Relaxed surfaces of Mn3Al2Si3O12 (Ia-3d)

Miller indices refer to the conventional cell with roughly a = 11.6 Å. A slab's termination, or an adsorbate's site, needn't be the most stable one. Unless it was free, the lattice is the bulk crystal's, which may come from another functional.

A (100) slab (16 Al, 24 Mn, 96 O and 24 Si atoms, net moment 2 μB), relaxed in r2SCAN with the first 68 atoms held:
160
Lattice="11.6075 0 0 0 11.6075 0 0 0 25.8864" pbc="T T F"
O 1.767 0.405 10.938
O 9.84 5.399 10.938
O 4.036 6.209 10.938
O 7.571 11.202 10.938
O 11.053 1.768 11.087
O 0.554 4.036 11.087
O 6.357 7.57 11.087
O 5.251 9.841 11.087
Al 0 0 11.492
Al 5.804 0 11.492
Si 2.902 1.451 11.492
Mn 8.707 1.451 11.495
Mn 2.9 4.353 11.495
Si 8.706 4.353 11.492
Al 0 5.804 11.492
Al 5.804 5.804 11.492
Si 2.902 7.254 11.493
Mn 8.707 7.255 11.49
Mn 2.9 10.157 11.49
Si 8.706 10.157 11.493
O 6.357 1.767 11.898
O 5.251 4.037 11.898
O 11.053 7.571 11.898
O 0.554 9.84 11.898
O 4.036 0.405 12.047
O 7.571 5.399 12.047
O 1.767 6.209 12.047
O 9.84 11.202 12.047
O 2.347 2.496 12.627
O 9.26 3.308 12.627
O 3.455 8.3 12.627
O 8.152 9.112 12.627
Mn 0 2.902 12.943
Si 5.804 2.902 12.943
Si 0 8.706 12.943
Mn 5.804 8.706 12.943
O 0.406 0.553 13.259
O 11.202 5.25 13.259
O 5.398 6.358 13.26
O 6.209 11.053 13.26
O 8.301 1.134 13.84
O 3.307 4.67 13.84
O 9.111 6.938 13.84
O 2.497 10.473 13.84
O 4.669 2.349 13.988
O 6.939 3.455 13.988
O 1.134 8.151 13.989
O 10.473 9.26 13.989
Si 1.451 0 14.394
Si 7.255 0 14.394
Al 2.902 2.902 14.394
Al 8.706 2.902 14.394
Mn 1.451 5.805 14.397
Si 4.352 5.804 14.394
Mn 7.255 5.805 14.391
Si 10.156 5.804 14.394
Al 2.902 8.706 14.394
Al 8.706 8.706 14.394
Mn 4.353 11.606 14.391
Mn 10.157 11.606 14.397
O 10.472 2.349 14.8
O 1.135 3.455 14.8
O 6.938 8.151 14.799
O 4.669 9.26 14.799
O 2.497 1.134 14.948
O 9.111 4.67 14.948
O 3.307 6.938 14.948
O 8.301 10.473 14.948
O 0.501 7.157 6.919
O 11.106 10.254 6.919
Mn 5.804 8.706 7.331
O 6.313 6.696 7.418
Si 0 8.706 7.397
O 5.294 10.715 7.418
O 3.293 1.122 7.99
O 9.861 1.176 7.973
O 1.747 4.627 7.973
O 8.315 4.682 7.99
Si 1.343 6.175 8.086
O 2.772 6.991 8.128
O 8.835 10.421 8.128
Si 10.264 11.236 8.086
O 7.287 2.041 8.343
O 4.321 3.762 8.343
O 10.336 8.23 8.276
O 1.272 9.181 8.276
Mn 7.206 0.088 8.445
Mn 4.402 5.716 8.445
Si 7.27 5.871 8.468
Si 4.338 11.54 8.468
Al 2.803 2.906 8.575
Al 8.804 2.898 8.575
Mn 1.508 0.139 8.773
Mn 10.1 5.665 8.773
Al 2.892 8.658 8.823
Al 8.715 8.754 8.823
O 1.142 2.25 9.012
O 10.466 3.554 9.012
O 4.648 8.255 9.036
O 6.96 9.156 9.036
O 8.359 6.96 9.096
O 3.249 10.451 9.096
Mn 5.804 2.902 9.482
O 0.381 6.376 9.472
O 11.226 11.035 9.472
O 5.351 0.492 9.64
O 6.256 5.312 9.64
Si 0 2.902 9.968
Mn 0 8.706 10.097
Si 5.804 8.706 10.083
O 3.335 2.545 10.364
O 8.273 3.259 10.364
O 2.272 8.314 10.451
O 9.336 9.097 10.451
O 6.191 0.602 15.502
O 5.416 5.201 15.502
O 11.233 6.38 15.451
O 0.374 11.031 15.451
Si 0 2.902 15.828
Mn 5.804 2.902 15.868
Si 5.804 8.706 15.91
O 9.28 8.197 16.117
Mn 0 8.706 16.086
O 2.328 9.214 16.117
O 8.204 2.528 16.261
O 3.403 3.275 16.261
O 9.814 0.346 16.826
O 1.794 5.458 16.826
O 5.184 7.524 16.844
O 6.423 9.887 16.844
O 0.45 1.71 16.883
O 11.158 4.094 16.883
Al 11.592 5.931 17.124
Al 0.015 11.48 17.124
Al 5.677 5.825 17.2
O 7.521 6.279 17.159
O 4.086 11.132 17.159
Al 5.93 11.586 17.2
Mn 2.889 1.398 17.28
Mn 8.719 4.406 17.28
Si 8.761 1.473 17.425
Si 2.847 4.331 17.425
Si 8.786 7.333 17.433
Si 2.822 10.078 17.433
Mn 2.629 7.302 17.464
Mn 8.978 10.109 17.464
O 0.774 7.483 17.596
O 10.833 9.928 17.596
O 5.283 1.727 17.745
O 6.325 4.077 17.745
O 9.921 6.174 17.821
O 1.687 11.238 17.821
O 7.594 0.433 17.926
O 4.013 5.371 17.926
O 8.543 8.57 18.449
O 3.065 8.841 18.449
O 9.578 2.454 18.453
O 2.03 3.35 18.453
Mn 0 2.902 18.571
Si 5.804 2.902 18.82

A (110) slab (16 Al, 24 Mn, 96 O and 24 Si atoms), relaxed in r2SCAN with the first 76 atoms held:
160
Lattice="10.052 0 0 -3.3502 9.4773 0 0 0 30.6945" pbc="T T F"
O 7.168 4.204 11.349
O 4.56 5.274 11.349
O 0.741 0.865 11.922
O 0.934 8.612 11.922
O 3.25 1.753 12.101
O -1.574 7.725 12.101
O 8.275 1.934 12.206
O 3.452 7.543 12.207
Si 9.214 0.592 12.269
Mn -0.838 4.147 12.269
Mn 2.515 5.332 12.271
Si 2.513 8.885 12.27
O 1.209 3.377 12.78
O 0.466 6.101 12.78
O 5.767 2.534 12.885
O 5.961 6.944 12.884
Mn 2.512 0.001 13.292
Si 4.188 2.37 13.295
Mn 5.866 4.737 13.296
Si -2.513 7.109 13.295
O 3.817 3.913 13.705
O 7.91 5.566 13.706
O 8.945 0.104 13.811
O 2.782 9.374 13.811
Mn 7.539 1.775 14.323
Si 0.837 2.962 14.321
Si 0.837 6.516 14.322
Mn 4.188 7.701 14.321
O -0.741 3.401 14.385
O 2.416 6.079 14.384
O 3.92 1.279 14.489
O -2.244 8.199 14.489
O 1.104 1.383 14.669
O 0.569 8.096 14.669
O 6.802 3.688 15.242
O 4.924 5.79 15.243
Al -0.001 0.001 15.347
Al 5.025 0.001 15.347
Al -1.676 4.739 15.347
Al 3.35 4.739 15.347
O 1.777 3.688 15.451
O -0.101 5.791 15.453
O 6.132 1.383 16.026
O 5.596 8.095 16.025
O 8.944 1.279 16.205
O 2.78 8.199 16.205
O 4.285 3.399 16.31
O 7.441 6.078 16.31
Mn 2.512 1.778 16.373
Si 5.863 2.962 16.373
Si 5.863 6.516 16.373
Mn -0.839 7.703 16.371
O 3.919 0.104 16.884
O -2.245 9.375 16.884
O -1.21 3.913 16.989
O 2.883 5.565 16.989
Mn 7.539 0 17.402
Si 9.213 2.37 17.399
Mn 0.834 4.741 17.398
Si 2.512 7.108 17.399
O 0.739 2.534 17.81
O 0.934 6.944 17.809
O 6.234 3.377 17.915
O 5.492 6.102 17.915
Si 4.187 0.593 18.425
Mn 4.185 4.147 18.423
Mn 7.538 5.332 18.425
Si -2.514 8.886 18.425
O 3.249 1.936 18.488
O -1.575 7.544 18.489
O 8.275 1.753 18.593
O 3.451 7.725 18.593
O 5.766 0.866 18.773
O 5.96 8.613 18.773
O 2.141 4.205 19.345
O -0.467 5.274 19.345
O 0.563 8.339 6.881
O 5.603 1.499 7.277
Al 1.823 9.381 7.344
O 1.845 0.17 7.451
O -1.588 6.921 7.561
O 5.468 8.348 7.65
O 1.904 2.868 7.66
Si -0.752 8.261 7.829
Mn 6.304 6.732 7.923
O -0.853 3.72 8.052
Mn 6.226 3.087 8.156
O 1.953 5.865 8.164
Si 1.488 1.466 8.308
Mn -0.289 5.535 8.259
Al 2.54 4.234 8.458
O 4.279 4.398 8.605
O -0.099 1.293 8.658
O 6.894 4.894 8.77
O 2.322 8.58 8.788
Mn 4.564 9.294 9.015
Si -0.846 2.65 9.217
Si 2.49 7.012 9.271
O -0.472 8.282 9.505
O 7.698 2.096 9.588
O 4.045 7.069 9.655
O 2.196 1.338 9.791
Si 4.303 4.111 10.22
Si 7.43 5.379 10.215
Mn 4.15 0.674 10.348
O 5.174 2.748 10.296
O 2.645 3.856 10.366
O -1.018 5.727 10.386
O 6.635 6.805 10.357
Mn -2.456 8.738 10.373
O 0.057 3.095 10.503
O 1.568 6.556 10.513
O 5.493 8.97 11.104
O 6.198 0.538 11.159
Al 6.736 2.315 11.228
Al 1.621 2.4 11.236
Al 0.01 7.096 11.213
Al 4.997 7.118 11.214
O 1.168 0.54 19.533
Al 1.709 2.313 19.467
Al 6.647 2.401 19.458
Al -0.03 7.12 19.481
Al 5.036 7.095 19.482
O 0.467 8.971 19.591
O 5.083 3.094 20.194
O 6.594 6.556 20.18
Mn 9.178 0.674 20.346
O 7.67 3.856 20.328
O 4.007 5.727 20.309
O 1.609 6.808 20.342
Mn 2.578 8.742 20.311
O 0.148 2.749 20.401
Si -0.723 4.112 20.476
Si 2.403 5.38 20.479
O 7.222 1.338 20.903
O -0.983 7.066 21.038
O 2.671 2.095 21.104
O 4.555 8.283 21.19
Si 7.514 7.013 21.423
Si 4.177 2.644 21.476
Mn -0.437 9.272 21.707
O 1.872 4.896 21.928
O -2.701 8.582 21.904
O 4.925 1.285 22.036
O -0.749 4.401 22.09
Al 7.563 4.238 22.235
Si 6.513 1.467 22.384
Mn 4.716 5.527 22.442
Mn 1.213 3.086 22.538
O 6.974 5.867 22.53
O 4.167 3.709 22.647
Mn 1.271 6.735 22.774
Si 4.277 8.266 22.867
O 6.923 2.872 23.03
O 3.436 6.932 23.142
O 0.414 8.315 23.064
O 6.871 0.174 23.245
Al -3.196 9.385 23.348
O 0.591 1.501 23.423
O 5.593 8.348 23.814

A (100) slab (16 Al, 24 Mn, 96 O and 24 Si atoms), relaxed in r2SCAN with the first 76 atoms held:
160
Lattice="11.6075 0 0 0 11.6075 0 0 0 27.977" pbc="T T F"
O 8.151 2.496 11.404
O 3.456 3.308 11.404
O 9.259 8.3 11.403
O 2.349 9.112 11.403
O 9.84 0.405 11.984
O 1.768 5.399 11.984
O 7.571 6.209 11.984
O 4.036 11.202 11.984
O 0.553 1.767 12.132
O 11.055 4.037 12.132
O 5.249 7.571 12.133
O 6.358 9.84 12.133
Al 0 0 12.538
Al 5.804 0 12.538
Mn 2.904 1.451 12.535
Si 8.705 1.451 12.538
Si 2.902 4.353 12.538
Mn 8.704 4.353 12.535
Al 0 5.804 12.538
Al 5.804 5.804 12.538
Mn 2.904 7.255 12.541
Si 8.705 7.254 12.538
Si 2.902 10.157 12.538
Mn 8.704 10.157 12.541
O 5.249 1.768 12.943
O 6.358 4.036 12.943
O 0.553 7.57 12.944
O 11.055 9.841 12.944
O 7.571 0.405 13.092
O 4.036 5.399 13.092
O 9.84 6.209 13.092
O 1.768 11.202 13.092
O 9.259 2.496 13.673
O 2.349 3.308 13.673
O 8.151 8.3 13.672
O 3.456 9.111 13.672
Mn 0 2.902 13.989
Si 5.804 2.902 13.989
Si 0 8.706 13.989
Mn 5.804 8.706 13.989
O 11.202 0.554 14.305
O 0.406 5.249 14.305
O 6.21 6.357 14.305
O 5.398 11.054 14.305
O 3.307 1.135 14.885
O 8.301 4.669 14.885
O 2.497 6.938 14.885
O 9.111 10.473 14.885
O 6.938 2.348 15.034
O 4.669 3.456 15.034
O 10.472 8.153 15.034
O 1.135 9.259 15.034
Mn 1.451 0.002 15.437
Si 4.352 0 15.439
Mn 7.255 0.002 15.442
Si 10.156 0 15.44
Al 2.902 2.902 15.44
Al 8.706 2.902 15.44
Si 1.451 5.804 15.44
Mn 4.353 5.802 15.442
Si 7.255 5.804 15.439
Mn 10.157 5.802 15.437
Al 2.902 8.706 15.44
Al 8.706 8.706 15.44
O 1.134 2.348 15.845
O 10.473 3.456 15.845
O 4.669 8.153 15.845
O 6.939 9.259 15.845
O 9.111 1.135 15.994
O 2.497 4.669 15.994
O 8.301 6.938 15.994
O 3.307 10.473 15.994
O 5.398 0.554 16.574
O 6.209 5.249 16.574
O 0.406 6.357 16.574
O 11.202 11.054 16.574
O 11.591 7.333 7.165
O 0.016 10.078 7.165
Si 0 8.706 7.946
Mn 5.804 8.706 8.341
O 0.749 0.829 8.428
O 10.858 4.974 8.428
Mn 0.836 6.097 8.446
Mn 10.771 11.315 8.446
O 5.428 6.605 8.47
O 6.18 10.807 8.47
O 7.988 1.389 8.923
O 3.619 4.415 8.923
O 8.905 6.911 9.103
O 1.184 8.328 9.129
O 10.424 9.083 9.129
O 2.703 10.5 9.103
Si 7.257 0.01 9.438
Si 4.35 5.794 9.438
Si 1.646 0.126 9.517
Si 9.961 5.677 9.517
Mn 7.147 6.009 9.621
Mn 4.461 11.402 9.621
Al 2.801 8.749 9.734
Al 8.807 8.662 9.734
Al 8.871 2.683 9.769
Al 2.736 3.121 9.769
O 2.877 1.303 9.868
O 8.731 4.5 9.868
O 3.248 6.921 9.861
O 8.36 10.49 9.861
O 6.97 8.257 10.041
O 4.638 9.155 10.041
O 10.48 2.288 10.089
O 1.128 3.516 10.089
O 6.19 0.588 10.667
O 5.418 5.215 10.667
O 10.941 6.281 10.711
O 0.666 11.13 10.711
Mn 0 8.706 10.949
Si 0 2.902 11.038
Si 5.804 8.706 11.105
Mn 5.804 2.902 11.178
Mn 0 8.706 16.821
Si 0 2.902 16.866
Si 5.804 8.706 16.941
Mn 5.804 2.902 16.963
O 2.225 8.248 17.26
O 9.382 9.164 17.26
O 3.316 2.362 17.386
O 8.291 3.441 17.386
O 11.066 1.794 17.923
O 0.541 4.01 17.923
O 6.313 7.515 17.905
O 5.294 9.896 17.905
O 1.623 0.113 18.125
O 9.984 5.69 18.125
Al 11.463 0.127 18.165
Al 0.144 5.677 18.165
Al 5.731 0.007 18.267
Al 5.877 5.797 18.267
O 3.933 6.127 18.296
O 7.674 11.284 18.296
Si 2.753 1.31 18.553
Si 8.854 4.494 18.553
Si 2.732 7.264 18.602
Mn 8.399 7.419 18.578
Mn 3.208 9.992 18.578
Si 8.876 10.147 18.602
O 6.128 1.696 18.709
O 5.48 4.108 18.709
O 3.973 0.277 18.953
O 7.634 5.526 18.953
Mn 8.269 1.816 19.147
Mn 3.339 3.988 19.147
O 1.409 6.393 19.075
O 10.199 11.018 19.075
O 1.888 2.277 19.564
O 9.719 3.527 19.564
O 3.174 8.374 19.644
O 8.433 9.037 19.644
Mn 0 2.902 19.689
Si 5.804 2.902 19.87
O 4.363 2.895 20.533
O 7.244 2.909 20.533
